Relaxed structures: Zr5C4

Films of Zr5C4 with (10-11) faces were cut to different thicknesses. Each has the bulk's composition, and bare surfaces. The in-plane lattice was held at the bulk's, and all atoms relaxed.

The (10-11) surface of Zr5C4 (R-3m), 5.7 Å film, relaxed in r2SCAN:
18
Lattice="3.3475 0 0 -1.6737 13.536 0 0 0 18.1525" pbc="T T F"
Zr 0 5.198 6.916
C 0 0.887 6.962
Zr 1.674 10.464 6.97
C 1.674 4.034 7.551
C 0 9.168 7.633
Zr 0 13.304 7.636
Zr 0 2.392 8.402
Zr 1.674 7.879 8.527
C 1.674 11.762 8.664
C 1.674 1.151 9.489
Zr 1.674 5.034 9.625
Zr 0 10.52 9.751
C 0 3.744 10.52
Zr 1.674 13.145 10.517
C 1.674 8.879 10.602
Zr 1.674 2.449 11.182
Zr 0 7.715 11.236
C 0 12.025 11.191

The (10-11) surface of Zr5C4 (R-3m), 5.7 Å film, relaxed in PBEsol:
18
Lattice="3.3182 0 0 -1.6591 13.3893 0 0 0 18.1525" pbc="T T F"
Zr 1.659 10.378 6.947
C 0 0.908 6.966
Zr 0 5.145 6.955
C 1.659 3.98 7.606
C 0 9.083 7.621
Zr 0 13.158 7.65
Zr 0 2.379 8.457
Zr 1.659 7.798 8.496
C 1.659 11.661 8.653
C 1.659 1.112 9.499
Zr 1.659 4.974 9.657
Zr 0 10.394 9.695
C 0 3.69 10.532
C 1.659 8.793 10.547
Zr 1.659 13.004 10.503
Zr 1.659 2.395 11.206
Zr 0 7.628 11.197
C 0 11.865 11.187

The (10-11) surface of Zr5C4 (R-3m), 8.6 Å film, relaxed in r2SCAN:
27
Lattice="3.3475 0 0 -1.6737 13.536 0 0 0 21.0188" pbc="T T F"
Zr 1.674 10.603 6.729
C 0 0.989 7.031
Zr 0 5.076 7
C 0 9.237 7.414
Zr 0 13.342 7.665
C 1.674 4.004 7.788
Zr 1.674 7.921 8.225
C 1.674 11.764 8.522
Zr 0 2.344 8.642
Zr 0 10.493 9.486
C 1.674 0.998 9.598
Zr 1.674 4.945 9.808
C 1.674 8.906 10.278
Zr 1.674 13.12 10.509
C 0 3.799 10.741
Zr 0 7.759 11.211
C 0 11.707 11.421
Zr 1.674 2.212 11.533
Zr 1.674 10.361 12.377
C 0 0.941 12.497
Zr 0 4.784 12.794
C 0 8.701 13.23
Zr 0 12.899 13.354
C 1.674 3.468 13.604
Zr 1.674 7.629 14.019
C 1.674 11.716 13.987
Zr 0 2.102 14.289

The (10-11) surface of Zr5C4 (R-3m), 8.6 Å film, relaxed in PBEsol:
27
Lattice="3.3182 0 0 -1.6591 13.3893 0 0 0 21.0188" pbc="T T F"
Zr 1.659 10.464 6.754
C 0 1.007 7.039
Zr 0 5.024 7.034
C 0 9.132 7.431
Zr 0 13.2 7.696
C 1.659 3.95 7.817
Zr 1.659 7.823 8.266
C 1.659 11.658 8.519
Zr 0 2.339 8.693
Zr 0 10.373 9.483
C 1.659 0.984 9.602
Zr 1.659 4.903 9.825
C 1.659 8.833 10.282
Zr 1.659 12.978 10.509
C 0 3.735 10.736
Zr 0 7.664 11.194
C 0 11.583 11.417
Zr 1.659 2.194 11.535
Zr 1.659 10.228 12.326
C 0 0.909 12.5
Zr 0 4.744 12.753
C 0 8.617 13.201
Zr 0 12.756 13.323
C 1.659 3.435 13.588
Zr 1.659 7.543 13.985
C 1.659 11.56 13.98
Zr 0 2.104 14.265

The (10-11) surface of Zr5C4 (R-3m), 11.5 Å film, relaxed in r2SCAN:
36
Lattice="3.3475 0 0 -1.6737 13.536 0 0 0 23.885" pbc="T T F"
Zr 1.674 10.53 6.716
C 0 0.95 7.008
Zr 0 5.019 6.972
C 0 9.188 7.406
Zr 0 13.314 7.649
C 1.674 3.936 7.749
Zr 1.674 7.873 8.24
C 1.674 11.73 8.489
Zr 0 2.293 8.628
Zr 0 10.474 9.447
C 1.674 0.963 9.584
Zr 1.674 4.901 9.753
C 1.674 8.927 10.297
Zr 1.674 13.083 10.527
C 0 3.739 10.713
Zr 0 7.753 11.171
C 0 11.668 11.409
Zr 1.674 2.174 11.552
Zr 1.674 10.323 12.333
C 0 0.829 12.476
Zr 0 4.744 12.714
C 0 8.758 13.172
Zr 0 12.95 13.358
C 1.674 3.57 13.588
Zr 1.674 7.596 14.132
C 1.674 11.534 14.301
Zr 0 2.023 14.438
Zr 0 10.204 15.257
C 1.674 0.767 15.396
Zr 1.674 4.624 15.645
C 1.674 8.561 16.136
Zr 1.674 12.72 16.236
C 0 3.309 16.479
Zr 0 7.478 16.913
C 0 11.547 16.877
Zr 1.674 1.967 17.169

The (10-11) surface of Zr5C4 (R-3m), 11.5 Å film, relaxed in PBEsol:
36
Lattice="3.3182 0 0 -1.6591 13.3893 0 0 0 23.885" pbc="T T F"
Zr 1.659 10.405 6.753
C 0 0.965 7.039
Zr 0 4.977 7.029
C 0 9.09 7.435
Zr 0 13.169 7.701
C 1.659 3.887 7.8
Zr 1.659 7.781 8.287
C 1.659 11.626 8.501
Zr 0 2.294 8.696
Zr 0 10.355 9.465
C 1.659 0.956 9.603
Zr 1.659 4.866 9.792
C 1.659 8.845 10.301
Zr 1.659 12.945 10.545
C 0 3.692 10.731
Zr 0 7.656 11.168
C 0 11.545 11.407
Zr 1.659 2.166 11.575
Zr 1.659 10.196 12.31
C 0 0.817 12.478
Zr 0 4.705 12.717
C 0 8.67 13.155
Zr 0 12.806 13.34
C 1.659 3.516 13.584
Zr 1.659 7.496 14.093
C 1.659 11.406 14.282
Zr 0 2.007 14.42
Zr 0 10.068 15.189
C 1.659 0.736 15.384
Zr 1.659 4.58 15.598
C 1.659 8.475 16.085
Zr 1.659 12.582 16.184
C 0 3.272 16.45
C 0 11.397 16.846
Zr 0 7.384 16.856
Zr 1.659 1.956 17.132
